Relaxed structures from a DFT study of Cl on O's site in amorphous In-Ga-Zn oxide (In:Ga:Zn = 1:1:4)

They can include metastable forms and reference structures, such as a clean host or a free molecule. Learned potentials proposed many of the starting structures, and made any amorphous part.

A periodic cell (ClGa12In12O83Zn48, charge +1), relaxed in r2SCAN:
156
Lattice="12.5053 0 0 0 12.5053 0 0 0 12.5053" pbc="T T T"
O 0.486 7.804 0.069
O 1.322 1.841 0.286
Zn 11.145 7.288 0.445
O 9.959 5.668 0.549
Ga 3.711 5.173 0.597
In 7.845 5.466 0.584
Zn 3.505 8.475 0.551
O 5.36 11.072 0.609
O 5.451 8.065 0.772
Zn 6.66 9.633 0.826
O 10.515 12.196 0.787
O 1.8 5.224 1.029
O 5.954 2.763 1.109
Ga 7.445 1.718 1.177
O 0.502 11.134 1.221
Zn 0.875 9.286 1.255
In 10.787 1.778 1.38
Zn 1.251 3.424 1.415
Zn 1.458 0.322 1.588
O 8.913 2.737 1.629
O 2.365 8.298 2.112
O 3.257 0.48 2.226
O 11.848 3.527 2.151
Zn 1.168 6.639 2.236
Zn 10.711 5.073 2.283
In 5.106 12.113 2.312
O 4.293 5.242 2.394
O 7.063 5.86 2.426
O 11.712 6.767 2.357
Zn 5.457 6.98 2.431
Zn 5.903 4.092 2.509
O 7.004 0.572 2.636
O 12.367 0.874 2.723
O 7.036 9.681 2.672
In 11.532 11.418 2.866
O 1.974 3.193 3.346
O 12.09 9.333 3.302
O 9.585 11.114 3.546
Zn 8.789 3.211 3.584
O 9.204 7.955 3.624
Ga 11.043 7.824 3.73
Ga 8.513 9.653 3.749
Zn 2.964 1.551 3.813
Zn 8.606 0.211 3.886
O 9.915 1.655 3.917
Zn 3.034 4.77 3.911
O 9.588 4.952 3.876
In 12.483 2.784 3.977
O 6.905 3.338 3.971
Zn 8.145 6.274 3.993
Zn 2.935 8.104 3.961
O 4.89 7.864 4.084
O 1.823 6.385 4.177
Zn 5.782 9.562 4.172
Zn 6.25 1.521 4.288
O 5.174 11.413 4.29
O 4.534 2.161 4.733
Zn 0.673 9.636 4.924
O 2.616 9.612 5.171
O 12.247 11.339 5.224
O 2.433 0.302 5.321
O 11.382 6.929 5.299
O 7.462 9.897 5.325
O 12.269 4.42 5.424
Zn 3.573 11.275 5.355
O 7.494 0.644 5.547
Zn 5.814 4.021 5.453
O 4.115 5.084 5.545
O 6.856 5.826 5.469
Ga 0.596 6.229 5.601
Zn 10.374 5.045 5.669
Zn 10.329 1.625 5.794
O 12.309 1.774 5.751
Zn 5.092 6.823 5.756
Ga 0.74 0.199 5.989
O 0.829 8.138 6.297
O 9.999 9.266 6.255
Zn 4.03 1.87 6.537
In 6.532 11.574 6.488
O 9.415 3.168 6.624
Zn 10.798 11.009 6.644
Ga 8.335 9.12 6.876
O 2.305 2.864 7.008
Zn 0.374 3.347 7.038
Zn 11.519 8.315 7.02
O 4.757 10.56 6.959
O 10.028 0.203 7.079
O 5.957 2.9 7.053
Zn 3.017 4.653 7.083
O 9.472 5.942 7.138
Ga 7.653 6.035 7.123
O 1.234 5.569 7.297
O 4.297 7.709 7.34
O 7.157 7.801 7.293
In 2.526 8.845 7.254
In 7.828 1.884 7.387
O 0.632 0.277 7.842
O 7.415 10.285 7.989
O 3.865 0.802 8.139
O 11.75 10.115 8.145
O 6.692 0.358 8.355
Zn 2.05 1.489 8.425
Zn 10.037 3.744 8.439
In 5.739 8.974 8.408
Zn 3.948 11.444 8.536
O 6.961 5.252 8.601
O 11.862 2.875 8.705
Zn 5.599 3.908 8.679
O 2.372 10.367 8.69
In 10.945 0.921 8.786
O 11.803 7.352 8.815
O 3.885 4.849 8.861
Ga 0.846 6.366 8.929
Zn 9.965 6.685 8.857
Zn 3.905 6.742 9.143
Zn 0.587 11.267 9.051
O 9.076 2.082 9.162
O 2.148 7.685 9.218
O 9.215 8.391 9.422
Zn 5.196 1.089 9.551
Zn 7.223 11.417 9.583
O 9.883 5.061 9.854
O 5.366 10.721 9.88
O 5.291 7.723 10.019
In 11.198 9.137 9.961
Cl 9.5 11.525 10.028
O 2.079 2.35 10.12
O 6.072 2.683 10.143
Zn 7.92 5.359 10.191
Zn 2.746 4.164 10.261
O 12.156 0.356 10.434
O 1.077 5.231 10.364
Zn 1.996 9.283 10.418
Zn 7.99 2.164 10.742
O 0.274 10.224 10.772
In 0.18 2.362 10.862
O 4.14 0.384 11.096
Ga 8.622 8.512 11.198
O 7.594 6.982 11.522
Ga 4.469 11.132 11.515
O 8.065 3.997 11.603
Zn 10.119 4.293 11.629
Ga 5.558 7.054 11.683
Zn 5.62 3.435 11.835
O 3.151 9.877 11.799
Zn 3.038 1.719 11.85
Zn 1.482 6.376 11.857
O 10.333 8.628 11.871
O 7.838 10.048 11.878
O 11.057 2.721 11.99
O 3.61 3.661 11.991
O 3.488 6.713 12.003
Zn 12.051 11.634 12.012
O 7.807 0.806 12.128
O 5.696 5.349 12.425
Zn 8.869 11.687 12.377

A periodic cell (ClGa12In12O83Zn48, charge +1), relaxed in HSE06:
156
Lattice="12.5053 0 0 0 12.5053 0 0 0 12.5053" pbc="T T T"
O 0.488 7.785 0.118
O 1.316 1.839 0.285
Zn 11.139 7.289 0.457
Zn 3.501 8.483 0.541
Ga 3.71 5.176 0.589
In 7.842 5.493 0.571
O 9.949 5.67 0.559
O 5.355 11.078 0.606
O 5.445 8.069 0.761
Zn 6.652 9.639 0.828
O 10.518 12.205 0.783
O 1.806 5.216 1.029
O 5.969 2.763 1.103
Ga 7.447 1.71 1.182
O 0.489 11.134 1.226
Zn 0.861 9.285 1.295
In 10.796 1.776 1.377
Zn 1.242 3.421 1.424
Zn 1.444 0.324 1.591
O 8.926 2.697 1.642
O 2.374 8.311 2.113
O 3.247 0.5 2.219
O 11.842 3.519 2.172
Zn 1.168 6.649 2.22
Zn 10.71 5.073 2.289
In 5.08 12.132 2.287
O 4.296 5.24 2.38
O 7.07 5.858 2.411
O 11.708 6.765 2.37
Zn 5.462 6.979 2.42
Zn 5.911 4.094 2.494
O 6.977 0.568 2.632
O 12.345 0.872 2.723
O 7.059 9.622 2.667
In 11.518 11.424 2.853
O 12.086 9.342 3.301
O 1.965 3.19 3.356
O 9.579 11.108 3.52
Zn 8.786 3.199 3.591
O 9.217 7.951 3.648
Ga 11.051 7.827 3.735
Ga 8.523 9.643 3.745
Zn 2.965 1.549 3.827
Zn 8.591 0.199 3.884
O 9.889 1.639 3.947
Zn 3.035 4.779 3.901
O 9.585 4.941 3.881
In 12.486 2.791 3.985
O 6.895 3.337 3.968
Zn 8.145 6.263 3.985
Zn 2.946 8.107 3.955
O 4.897 7.861 4.078
O 1.823 6.388 4.172
Zn 5.794 9.566 4.151
O 5.143 11.391 4.226
Zn 6.252 1.519 4.292
O 4.536 2.14 4.75
Zn 0.674 9.652 4.925
O 2.615 9.606 5.173
O 12.244 11.343 5.23
O 2.417 0.289 5.313
O 11.4 6.935 5.298
O 7.469 9.912 5.317
Zn 3.574 11.272 5.328
O 12.274 4.421 5.433
Zn 5.822 4.02 5.461
O 4.117 5.078 5.543
O 6.864 5.824 5.48
O 7.478 0.63 5.56
Ga 0.607 6.235 5.598
O 12.305 1.775 5.74
Zn 10.388 5.072 5.66
Zn 5.095 6.817 5.746
Zn 10.321 1.628 5.812
Ga 0.733 0.203 5.99
O 0.831 8.149 6.297
O 9.996 9.266 6.261
In 6.549 11.569 6.508
Zn 4.037 1.886 6.559
Zn 10.801 11.008 6.646
O 9.385 3.148 6.652
Ga 8.33 9.119 6.857
O 4.779 10.576 6.937
O 2.301 2.868 7.024
Zn 0.368 3.33 7.038
Zn 11.524 8.32 7.024
O 10.038 0.199 7.094
O 5.96 2.903 7.065
Zn 3.014 4.656 7.084
O 9.478 5.946 7.136
Ga 7.664 6.039 7.126
In 2.527 8.841 7.242
O 1.247 5.593 7.29
O 4.303 7.731 7.332
O 7.163 7.803 7.286
In 7.815 1.88 7.399
O 0.636 0.277 7.839
O 7.414 10.27 7.987
O 3.868 0.802 8.151
O 11.734 10.107 8.152
O 6.698 0.353 8.358
Zn 2.054 1.485 8.431
In 5.747 8.967 8.401
Zn 10.024 3.722 8.456
Zn 3.959 11.438 8.513
O 6.977 5.261 8.603
O 11.851 2.856 8.708
Zn 5.609 3.927 8.686
O 2.373 10.37 8.656
In 10.926 0.919 8.795
O 11.813 7.357 8.818
O 3.886 4.857 8.86
Ga 0.862 6.387 8.918
Zn 9.989 6.67 8.858
Zn 0.578 11.254 9.025
Zn 3.909 6.753 9.132
O 9.065 2.062 9.174
O 2.159 7.702 9.202
O 9.229 8.371 9.44
Zn 5.197 1.092 9.56
Zn 7.224 11.407 9.577
O 9.876 5.053 9.859
O 5.364 10.719 9.872
O 5.303 7.722 10.01
In 11.196 9.13 9.958
Cl 9.499 11.506 10.028
O 2.056 2.355 10.127
O 6.069 2.691 10.146
Zn 7.923 5.368 10.201
Zn 2.734 4.167 10.255
O 12.128 0.349 10.429
O 1.091 5.264 10.351
Zn 2.01 9.312 10.393
Zn 7.978 2.17 10.752
O 0.27 10.214 10.755
In 0.171 2.327 10.867
O 4.14 0.387 11.104
Ga 8.636 8.515 11.207
O 7.597 6.994 11.527
Ga 4.473 11.138 11.508
O 8.064 4.007 11.62
Zn 10.114 4.293 11.64
Ga 5.552 7.063 11.68
Zn 3.033 1.732 11.847
Zn 5.622 3.448 11.84
O 3.161 9.884 11.783
Zn 1.484 6.378 11.864
O 10.346 8.629 11.87
O 7.852 10.04 11.893
O 11.085 2.741 12.01
O 3.615 3.67 11.983
O 3.49 6.716 12.004
Zn 12.044 11.613 12.006
O 7.803 0.805 12.133
O 5.699 5.363 12.416
Zn 8.871 11.694 12.373

A periodic cell (ClGa12In12O83Zn48, charge -1), relaxed in r2SCAN:
156
Lattice="12.5053 0 0 0 12.5053 0 0 0 12.5053" pbc="T T T"
O 1.252 1.893 0.277
Zn 10.899 7.494 0.51
Zn 3.377 8.483 0.466
O 5.521 11.146 0.495
Ga 3.629 5.175 0.616
In 7.752 5.553 0.603
O 9.858 5.819 0.603
O 11.112 9.377 0.645
O 5.301 8.096 0.679
Zn 0.628 9.256 0.655
O 10.529 12.338 0.715
Zn 6.604 9.583 0.83
O 1.683 5.248 0.983
O 5.92 2.721 1.135
O 0.593 11.205 1.069
Ga 7.504 1.801 1.155
Zn 1.142 3.448 1.407
In 10.847 1.822 1.47
O 8.951 2.813 1.645
Zn 1.364 0.375 1.654
O 2.027 8.322 1.838
O 3.25 0.66 2.052
In 11.198 10.857 2.147
In 5.101 12.322 2.081
O 11.815 3.64 2.243
Zn 1.044 6.597 2.232
Zn 10.642 5.143 2.311
O 4.235 5.257 2.376
O 11.652 6.824 2.382
Zn 5.569 7.179 2.406
Zn 5.834 4.126 2.487
O 6.996 5.859 2.469
O 7.032 0.602 2.564
O 6.818 9.072 2.658
O 12.39 0.994 2.756
O 9.32 10.952 3.143
O 1.984 3.265 3.318
O 11.898 9.387 3.525
Zn 8.791 3.188 3.621
Ga 8.345 9.483 3.563
Zn 3.019 1.665 3.684
O 9.164 7.86 3.718
Zn 2.747 8.196 3.693
Zn 8.637 0.098 3.776
Ga 11.002 7.821 3.831
O 9.854 1.585 3.89
O 6.88 3.366 3.934
Zn 3.006 4.85 3.866
O 9.563 4.933 3.935
O 5.08 11.403 3.945
In 0.025 2.778 4
Zn 8.101 6.212 4.036
O 4.667 7.857 3.997
O 1.771 6.426 4.114
Zn 5.574 9.564 4.119
Zn 6.304 1.522 4.236
O 4.569 2.052 4.761
O 2.547 9.678 4.933
Zn 0.592 9.724 4.959
Zn 3.488 11.368 5.052
O 2.383 0.417 5.245
O 7.361 9.863 5.158
O 7.537 0.582 5.443
O 12.296 4.429 5.41
O 11.356 6.903 5.393
Zn 5.833 4.001 5.452
O 4.126 5.001 5.471
O 6.872 5.898 5.559
Ga 0.61 6.262 5.6
Zn 5.038 6.778 5.607
Zn 10.356 1.507 5.736
Zn 10.391 5.005 5.716
O 12.292 11.288 5.658
O 12.293 1.786 5.798
Ga 0.745 0.239 6.07
O 0.885 8.149 6.281
O 10.044 9.3 6.267
Zn 3.757 1.626 6.411
In 6.448 11.594 6.358
O 9.503 3.111 6.546
Ga 8.308 9.204 6.643
O 4.598 10.776 6.599
Zn 10.791 10.988 6.879
O 2.253 2.8 7.031
O 6.212 3.035 7.042
Zn 0.352 3.379 7.047
Zn 3.066 4.541 7.021
In 2.719 8.873 7.003
O 4.38 7.682 7.14
Zn 11.577 8.339 7.079
O 9.983 0.215 7.156
O 1.325 5.523 7.216
Ga 7.705 6.037 7.209
In 7.923 1.853 7.296
O 9.523 5.742 7.352
O 7.532 7.831 7.521
O 7.465 10.413 7.781
O 0.626 0.297 7.941
O 3.827 0.76 8.134
O 6.621 0.459 8.209
Zn 10.001 3.797 8.402
O 11.695 9.968 8.368
Zn 4.102 11.355 8.384
Zn 2.048 1.466 8.527
O 2.465 10.335 8.492
O 11.838 2.948 8.708
Zn 5.687 3.911 8.653
O 6.856 5.443 8.708
In 10.943 0.98 8.822
O 3.936 4.806 8.781
Zn 4.035 6.737 8.811
O 11.904 7.238 8.751
Ga 0.98 6.312 8.85
Zn 0.662 11.139 8.905
O 9.056 2.11 9.148
Zn 10.111 6.619 9.064
O 2.24 7.649 9.086
In 6.56 8.862 9.155
Zn 7.32 11.614 9.345
Zn 5.146 1.138 9.509
O 5.478 10.863 9.807
O 9.807 4.973 9.956
O 5.062 7.735 10.043
Cl 9.452 11.465 10.072
O 2.092 2.361 10.167
O 6.053 2.698 10.155
Zn 2.855 4.144 10.225
O 1.117 5.102 10.247
Zn 2.333 9.26 10.19
Zn 7.887 5.377 10.264
In 11.72 8.87 10.259
O 12.077 0.55 10.487
O 9.899 7.968 10.523
Zn 7.974 2.206 10.723
In 0.166 2.561 10.845
O 0.585 10.333 10.75
Ga 8.277 8.682 11.04
O 4.174 0.463 11.137
Ga 4.562 11.205 11.437
O 7.439 6.981 11.557
O 7.989 4 11.693
Ga 5.401 6.994 11.661
O 3.295 9.899 11.678
Zn 10.044 4.34 11.764
Zn 1.395 6.271 11.768
Zn 2.979 1.706 11.924
Zn 5.574 3.416 11.864
O 0.17 7.701 11.882
Zn 12.208 11.802 11.913
O 3.572 3.658 12.02
O 3.366 6.682 12.001
O 7.84 0.858 12.121
O 11.134 2.889 12.115
Zn 8.86 11.715 12.42
O 5.599 5.327 12.463
O 8.259 9.876 12.457

A periodic cell (ClGa12In12O83Zn48, charge -1), relaxed in HSE06:
156
Lattice="12.5053 0 0 0 12.5053 0 0 0 12.5053" pbc="T T T"
O 1.258 1.894 0.276
Zn 10.913 7.481 0.489
Zn 3.388 8.492 0.463
O 5.519 11.152 0.484
Ga 3.632 5.182 0.606
In 7.753 5.569 0.594
O 9.851 5.812 0.61
O 11.114 9.371 0.641
O 5.31 8.106 0.672
Zn 0.628 9.257 0.667
O 10.527 12.341 0.733
Zn 6.609 9.599 0.84
O 1.688 5.248 0.977
O 5.936 2.732 1.123
O 0.572 11.207 1.08
Ga 7.5 1.791 1.155
Zn 1.133 3.45 1.415
In 10.855 1.821 1.487
Zn 1.356 0.376 1.651
O 8.959 2.775 1.65
O 2.035 8.329 1.837
O 3.25 0.666 2.042
In 11.172 10.834 2.13
In 5.082 12.312 2.064
Zn 1.052 6.601 2.23
O 11.813 3.646 2.263
Zn 10.644 5.149 2.32
O 4.237 5.252 2.36
O 11.656 6.83 2.372
Zn 5.582 7.188 2.397
Zn 5.841 4.13 2.473
O 7.003 5.86 2.454
O 7.002 0.601 2.559
O 6.83 9.064 2.66
O 12.4 1.031 2.756
O 9.31 10.946 3.135
O 1.986 3.263 3.325
O 11.878 9.392 3.525
Zn 8.787 3.179 3.615
Ga 8.348 9.479 3.57
Zn 3.022 1.658 3.682
O 9.165 7.861 3.728
Zn 2.757 8.198 3.698
Zn 8.621 0.095 3.766
Ga 11.001 7.818 3.82
O 9.838 1.572 3.906
O 6.872 3.366 3.929
Zn 3.014 4.853 3.856
O 9.558 4.924 3.938
O 5.026 11.365 3.88
In 0.038 2.79 4.007
Zn 8.1 6.205 4.03
O 4.674 7.856 3.987
O 1.769 6.425 4.112
Zn 5.588 9.563 4.122
Zn 6.302 1.523 4.239
O 4.566 2.018 4.771
Zn 0.581 9.735 4.952
O 2.534 9.665 4.954
Zn 3.485 11.355 5.043
O 2.37 0.405 5.248
O 7.367 9.877 5.159
O 12.294 4.425 5.425
O 11.356 6.893 5.37
O 7.533 0.584 5.453
Zn 5.85 4.004 5.46
O 4.132 4.983 5.463
O 6.879 5.902 5.567
Ga 0.605 6.258 5.592
Zn 5.031 6.767 5.595
Zn 10.355 1.511 5.745
Zn 10.388 5.01 5.718
O 12.293 11.287 5.678
O 12.293 1.785 5.786
Ga 0.738 0.241 6.078
O 0.856 8.146 6.271
O 10.026 9.292 6.29
Zn 3.724 1.608 6.409
In 6.48 11.611 6.393
O 9.502 3.108 6.569
Ga 8.29 9.202 6.644
O 4.635 10.821 6.572
Zn 10.787 10.979 6.887
O 2.249 2.803 7.046
Zn 3.063 4.546 7.018
In 2.673 8.844 7.007
O 6.234 3.047 7.051
Zn 0.347 3.361 7.051
O 4.322 7.662 7.106
Zn 11.56 8.331 7.078
O 9.997 0.214 7.167
O 1.334 5.543 7.205
Ga 7.709 6.051 7.216
In 7.923 1.865 7.309
O 9.522 5.764 7.356
O 7.485 7.842 7.508
O 7.475 10.412 7.79
O 0.629 0.299 7.945
O 3.83 0.756 8.142
O 6.641 0.463 8.22
Zn 10.002 3.783 8.419
O 11.689 9.957 8.376
Zn 4.107 11.345 8.357
Zn 2.056 1.464 8.537
O 2.466 10.331 8.463
O 11.835 2.93 8.72
Zn 5.692 3.928 8.655
O 6.879 5.443 8.713
In 10.934 0.981 8.825
O 3.936 4.816 8.776
Ga 0.992 6.326 8.836
Zn 4.04 6.754 8.804
O 11.911 7.24 8.752
Zn 0.658 11.127 8.882
Zn 10.138 6.598 9.086
O 2.24 7.666 9.078
O 9.053 2.097 9.155
In 6.597 8.862 9.182
Zn 7.322 11.609 9.355
Zn 5.148 1.137 9.514
O 5.476 10.861 9.801
O 9.805 4.962 9.967
O 5.093 7.727 10.032
Cl 9.457 11.449 10.075
O 2.068 2.367 10.174
O 6.048 2.706 10.152
Zn 2.84 4.147 10.212
O 1.133 5.136 10.232
Zn 2.333 9.286 10.179
Zn 7.891 5.383 10.277
In 11.731 8.863 10.25
O 12.042 0.537 10.492
O 9.924 7.964 10.548
Zn 7.961 2.212 10.725
O 0.581 10.33 10.737
In 0.157 2.51 10.867
O 4.169 0.462 11.136
Ga 8.306 8.684 11.057
Ga 4.564 11.209 11.428
O 7.451 6.991 11.564
O 7.99 4.008 11.707
Ga 5.407 7.006 11.661
O 3.299 9.906 11.671
Zn 10.041 4.326 11.779
Zn 1.405 6.277 11.765
Zn 2.987 1.727 11.922
Zn 5.581 3.435 11.861
O 0.178 7.709 11.874
Zn 12.191 11.776 11.912
O 3.581 3.673 12.005
O 3.376 6.692 12.004
O 7.832 0.857 12.119
O 11.157 2.895 12.141
Zn 8.866 11.727 12.412
O 5.607 5.345 12.455
O 8.262 9.884 12.458
